Relaxed surfaces of CuSnLiFeS4 (I-4)

Miller indices refer to the conventional cell with roughly a = 5.5 Å, c = 11.1 Å. A slab's termination, or an adsorbate's site, needn't be the most stable one. Unless it was free, the lattice is the bulk crystal's, which may come from another functional.

A (112) slab (8 Cu, 8 Fe, 8 Li, 32 S and 8 Sn atoms), relaxed in r2SCAN with the first 32 atoms held:
64
Lattice="10.234 0 0 -1.4091 10.1365 0 0 0 24.6097" pbc="T T F"
Sn 5.822 0.809 10.299
Li 9.483 2.076 10.299
Cu 2.911 3.343 10.299
Fe 6.572 4.61 10.299
Sn 0 5.878 10.299
Li 3.662 7.145 10.299
Cu 7.323 8.412 10.299
Fe 0.751 9.679 10.299
S 3.538 1.248 11.043
S 4.399 4.957 11.018
S 7.95 6.317 11.043
S 8.811 10.025 11.018
S 0.797 3.73 11.145
S 5.209 8.799 11.145
S 7.276 2.576 11.151
S 1.455 7.644 11.151
Li 3.615 1.214 13.459
Cu 7.277 2.481 13.459
Fe 0.705 3.748 13.459
Sn 4.366 5.015 13.459
Li 8.028 6.282 13.459
Cu 1.455 7.549 13.459
Fe 5.117 8.816 13.459
Sn 8.779 10.083 13.459
S 7.904 0.386 14.202
S 8.765 4.095 14.178
S 2.082 5.454 14.202
S 2.943 9.163 14.178
S 1.408 1.713 14.31
S 5.163 2.868 14.305
S 5.821 6.781 14.31
S -0.659 7.936 14.305
Sn 1.484 1.603 6.603
Sn 5.897 6.671 6.603
Li 5.139 2.927 7.433
Li -0.683 7.995 7.433
S 5.822 0.682 7.822
Cu 8.739 4.07 7.775
S 0.001 5.75 7.822
Cu 2.917 9.138 7.775
Fe 8.068 0.293 7.853
S 9.502 2.008 7.853
Fe 2.246 5.361 7.853
S 3.681 7.077 7.853
S 2.899 3.237 7.978
S 6.613 4.623 7.981
S 7.311 8.305 7.978
S 0.792 9.692 7.981
Cu 1.409 1.69 16.641
Cu 5.821 6.758 16.641
Li 8.042 0.323 16.744
Fe 5.041 2.872 16.673
Sn 8.723 4.081 16.687
Li 2.22 5.391 16.744
Fe -0.78 7.941 16.673
Sn 2.902 9.15 16.687
S 2.97 3.176 17.174
S 7.382 8.244 17.174
S 5.762 0.823 17.334
S 6.431 4.576 17.337
S -0.06 5.892 17.334
S 0.609 9.644 17.337
S 9.55 2.012 17.47
S 3.729 7.081 17.47

A (100) slab (8 Cu, 8 Fe, 8 Li, 32 S and 8 Sn atoms), relaxed in r2SCAN:
64
Lattice="10.9158 0 0 5.4579 11.0023 0 0 0 25.2218" pbc="T T F"
S 6.776 7.093 7.308
S 12.234 7.093 7.308
S 9.659 9.66 7.265
S 15.117 9.66 7.265
Sn 2.495 0.094 8.268
Sn 7.953 0.094 8.268
Fe 5.455 8.317 8.517
Fe 10.913 8.317 8.517
Li 5.84 2.251 8.709
Li 11.298 2.251 8.709
Cu 7.718 5.98 8.866
Cu 13.176 5.98 8.866
S 4.069 6.873 9.823
S 9.527 6.873 9.823
S 6.959 4.087 9.878
S 12.417 4.087 9.878
S 4.087 1.329 9.978
S 9.545 1.329 9.978
S 6.731 9.582 9.958
S 12.188 9.582 9.958
Fe 2.809 2.702 11.235
Fe 8.267 2.702 11.235
Cu 5.471 10.99 11.203
Cu 10.929 10.99 11.203
Sn 5.449 5.481 11.26
Sn 10.907 5.481 11.26
Li 8.174 8.255 11.264
Li 13.632 8.255 11.264
S 1.389 1.353 12.485
S 6.847 1.353 12.485
S 3.993 4.1 12.635
S 9.451 4.1 12.635
S 9.676 9.605 12.6
S 15.134 9.605 12.6
S 6.82 6.857 12.753
S 12.278 6.857 12.753
Li 5.489 2.738 13.976
Li 10.947 2.738 13.976
Cu 2.737 5.48 14.033
Cu 8.195 5.48 14.033
Fe 5.383 8.196 14
Fe 10.841 8.196 14
Sn 8.212 10.972 13.979
Sn 13.67 10.972 13.979
S 6.943 4.069 15.281
S 12.401 4.069 15.281
S 4.12 6.824 15.258
S 9.578 6.824 15.258
S 4.138 1.354 15.421
S 9.596 1.354 15.421
S 6.708 9.566 15.359
S 12.166 9.566 15.359
Cu 0.485 0.445 16.375
Cu 5.942 0.445 16.375
Li 7.817 7.734 16.527
Li 13.275 7.734 16.527
Fe 2.743 2.796 16.728
Fe 8.201 2.796 16.728
Sn 5.7 5.571 16.966
Sn 11.158 5.571 16.966
S 1.423 1.568 17.927
S 6.881 1.568 17.927
S 4.002 4.136 17.973
S 9.46 4.136 17.973

A (112) slab (8 Cu, 8 Fe, 8 Li, 32 S and 8 Sn atoms, net moment 1.5 μB), relaxed in r2SCAN with the first 24 atoms held:
64
Lattice="10.234 0 0 -1.4091 10.1365 0 0 0 26.9233" pbc="T T F"
Li 3.615 1.214 12.613
Cu 7.277 2.481 12.613
Fe 0.705 3.748 12.613
Sn 4.366 5.015 12.613
Li 8.028 6.282 12.613
Cu 1.455 7.549 12.613
Fe 5.117 8.816 12.613
Sn 8.779 10.083 12.613
S 8.765 4.095 13.332
S 2.943 9.163 13.332
S 7.904 0.386 13.356
S 2.082 5.454 13.356
S 1.408 1.713 13.464
S 5.163 2.868 13.459
S 5.821 6.781 13.464
S -0.659 7.936 13.459
Li 7.981 0.351 15.772
Cu 1.409 1.619 15.772
Fe 5.071 2.886 15.772
Sn 8.732 4.153 15.772
Li 2.16 5.42 15.772
Cu 5.822 6.687 15.772
Fe -0.751 7.954 15.772
Sn 2.911 9.221 15.772
S 5.887 3.656 7.487
Sn 5.836 1.299 8.571
Sn -0.013 5.853 8.913
Fe 6.52 4.405 9.44
Li 9.464 2.066 9.715
Li 3.686 7.201 9.743
S 3.642 1.246 10.074
Cu 2.822 3.284 10.114
S 7.949 6.12 10.092
Cu 7.271 8.216 10.132
Fe 0.817 9.656 10.099
S 4.358 4.934 10.202
S 8.763 9.943 10.157
S 0.692 3.789 10.321
S 1.414 7.504 10.294
S 7.255 2.472 10.364
S 5.187 8.84 10.427
S 2.938 3.213 16.434
S 6.445 4.583 16.517
S 7.326 8.293 16.49
S 0.636 9.667 16.506
S 5.767 0.861 16.614
S 9.541 2.006 16.574
S -0.061 5.933 16.596
S 3.725 7.084 16.564
Cu 6.435 0.604 18.746
Fe 3.612 7.062 18.927
Fe 9.407 2.076 18.962
Cu 0.014 5.914 19.035
Sn 7.361 8.284 18.989
Li 0.696 9.481 18.967
Sn 2.899 2.983 19.062
Li 6.553 4.615 19.085
S 7.334 2.406 19.542
S 10.164 0.016 19.644
S 0.558 3.764 19.581
S 4.215 5.036 19.58
S 1.578 7.39 19.554
S 5.056 8.723 19.68
S 8.157 6.236 19.842

A (123) slab (6 Cu, 6 Fe, 6 Li, 24 S and 6 Sn atoms, net moment 0.7 μB), relaxed in r2SCAN with the first 18 atoms held:
48
Lattice="6.7199 0 0 2.2165 12.0013 0 0 0 26.1328" pbc="T T F"
Sn 2.216 8.278 10.865
S 6.742 4.305 11.204
Li 5.576 6.417 11.373
S 3.385 2.576 11.651
Cu 2.216 4.555 11.881
S 6.649 0.668 12.059
Fe 5.576 2.693 12.389
S 5.529 10.671 12.61
Sn 2.216 0.832 12.897
S 2.239 8.86 13.236
Li 7.793 10.971 13.405
S 5.601 7.131 13.683
Cu 4.433 9.11 13.913
S 2.146 5.223 14.091
Fe 7.793 7.248 14.421
S 5.529 3.224 14.642
Sn 4.433 5.387 14.929
S 2.239 1.414 15.268
S 4.413 7.151 7.151
S 1.15 5.41 7.589
Li 4.099 9.381 7.551
S 4.405 3.585 8.127
Cu 6.339 6.929 8.18
Fe 3.349 5.594 8.279
S 1.01 1.52 8.452
Sn 6.724 3.619 8.811
S 6.66 11.672 9.171
Li 3.264 1.761 9.26
S 3.36 10.097 9.675
Cu 6.57 0.093 9.788
S 6.638 8.138 10.042
Fe 5.593 10.215 10.339
S 3.293 6.117 10.589
Li 1.063 3.507 15.525
S 7.802 11.668 15.667
Cu 4.457 1.66 16.028
S 4.42 9.828 16.08
Fe 3.24 11.771 16.421
S 7.724 7.888 16.603
Li 3.29 8.06 17.164
S 4.546 5.962 17.308
Cu 6.829 5.991 17.331
Sn 6.621 10.2 17.416
Fe 3.426 3.999 17.814
S 1.178 4.127 17.836
S 4.468 2.113 18.245
S 1.089 0.189 18.556
Sn 6.76 2.318 19.399

A (110) slab (6 Cu, 6 Fe, 6 Li, 24 S and 6 Sn atoms), relaxed in r2SCAN with the first 16 atoms held:
48
Lattice="6.7199 0 0 2.146 12.6375 0 0 0 24.0721" pbc="T T F"
S 4.411 3.878 10.999
S 2.124 10.197 10.999
Sn 0 0 11.062
S 2.287 0.852 11.125
Cu 2.216 3.159 11.062
Sn 4.433 6.319 11.062
S 6.72 7.17 11.125
Cu 6.649 9.478 11.062
S 1.12 4.005 12.911
S 5.553 10.324 12.911
Fe 3.36 0 12.992
Li 5.576 3.159 12.992
Fe 1.073 6.319 12.992
Li 3.289 9.478 12.992
S 5.551 0.743 13.073
S 3.264 7.062 13.073
S 2.314 0.86 6.974
Sn 2.17 3.303 6.985
S 6.747 7.179 6.974
Sn 6.603 9.622 6.985
S 4.641 4.057 7.352
S 2.354 10.376 7.352
Cu 4.917 6.244 7.705
Cu 2.63 12.563 7.705
Li 3.293 0.055 8.99
S 5.623 0.868 9.041
Li 7.725 6.374 8.99
S 3.336 7.187 9.041
Fe 5.642 3.193 9.125
Fe 3.356 9.512 9.125
S 1.059 3.921 9.254
S 5.492 10.24 9.254
S 2.167 0.731 14.83
S 6.6 7.05 14.83
Sn 2.223 3.169 14.939
Sn 6.656 9.488 14.939
S 4.482 4.075 14.965
S 2.195 10.394 14.965
Cu 6.625 0.155 15.058
Cu 4.338 6.474 15.058
Fe 5.865 2.783 16.296
Fe 3.578 9.102 16.296
Li 1.16 6.244 16.725
Li 5.593 12.562 16.725
S 1.075 3.837 16.927
S 5.508 10.156 16.927
S 5.602 0.752 16.956
S 3.315 7.071 16.956

A (213) slab (6 Cu, 6 Fe, 6 Li, 24 S and 6 Sn atoms, net moment 0.4 μB), relaxed in r2SCAN with the first 18 atoms held:
48
Lattice="6.7199 0 0 2.2165 12.0013 0 0 0 26.2931" pbc="T T F"
Fe 1.143 1.03 11.025
S 3.407 4.898 11.204
Cu 4.503 2.891 11.533
S 6.791 6.899 11.744
Li 1.143 4.753 12.041
S 3.335 8.75 12.362
Sn 4.503 6.615 12.549
S 6.698 10.467 12.855
Fe 7.863 8.476 13.057
S 1.191 0.343 13.236
Cu 4.503 10.338 13.565
S 4.574 2.344 13.776
Li 5.647 0.198 14.073
S 1.118 4.195 14.394
Sn 2.287 2.06 14.581
S 4.481 5.912 14.887
Fe 5.647 3.921 15.089
S 7.91 7.789 15.268
S 5.679 2.202 6.99
S 2.25 4.026 7.759
Li 3.524 2.048 8.037
Cu 6.33 0.665 8.29
S 5.506 5.942 8.292
Sn 6.674 3.827 8.459
S 2.194 7.49 8.856
Fe 3.317 5.659 8.958
S 5.687 9.481 9.022
Cu 6.755 7.502 9.458
Li 3.487 9.144 9.883
S 2.312 11.32 9.857
S 3.344 1.253 10.342
Sn 6.65 11.043 10.475
S 6.692 3.025 10.819
Cu 2.283 5.78 15.672
S 4.527 9.634 15.752
Li 5.715 7.512 16.248
S 7.863 11.553 16.449
Fe 5.602 11.448 16.484
Sn 2.293 9.373 16.757
S 2.25 1.357 16.965
Cu 6.73 1.389 17.02
S 5.693 3.308 17.286
Li 3.447 3.227 17.905
S 2.231 5.199 17.896
Fe 3.433 7.009 18.541
S 5.656 7.044 18.552
S 2.366 8.923 19.06
Sn 6.721 4.876 19.164
